Crystal record: CdZn2PAs (P4mm)

This crystal was built from PbZn2PAs (P4mm; itself a randomly generated crystal) by replacing Pb by Cd.

VASP relaxed the cell in PBE, with PBE PAW potentials (P, Zn, As, Cd), a 500 eV cutoff, Gaussian smearing of 0.1 eV. A copy was also relaxed with the machine-learned potential PET-OMat-S.

Computing times, on virtual CPUs of a shared server
Method | k-points | One run
PBE (VASP) | 9×9×5 | 44 s on 1 CPU
LAK (VASP) | 9×9×5 | 8.3 min on 1 CPU
PET-OMat-S | n/a | under 1 s on 1 CPU
One run is the wall time to compute the 5-atom cell from scratch, at fixed geometry with those k-points, plus any analysis of its bands, orbitals and charges, which differs between methods.

A machine-learned potential finds that this structure, once disturbed, distorts and gains at least 87 meV per atom. The density of states is a broadened average over interpolated bands, and can be 20% or more from the value at the Fermi level itself. The formation energy's elemental references include orthorhombic P.

The crystal is tetragonal (P4mm). Its primitive cell in fractional coordinates:
a, b, c = 4.012, 4.012, 6.692 Å; α, β, γ = 90°, 90°, 90°
P 0 0 0.8243
Zn 0.5 0 0.5775
Zn 0 0.5 0.5775
As 0.5 0.5 0.3587
Cd 0.5 0.5 0.9622

At 0 K, PET-OMat-S finds it unstable, with imaginary vibration at the zone centre (down to 27i cm⁻¹).

Property | PBE | PET-OMat-S
Formation energy (eV/atom) | −0.011 | −0.011
Volume per atom (Å³) | 21.55 | 21.73
Density of states at E_F (states/eV per atom) | 0.23 | n/a

It has no band gap in PBE, and the states at the Fermi level are mainly As p and P p.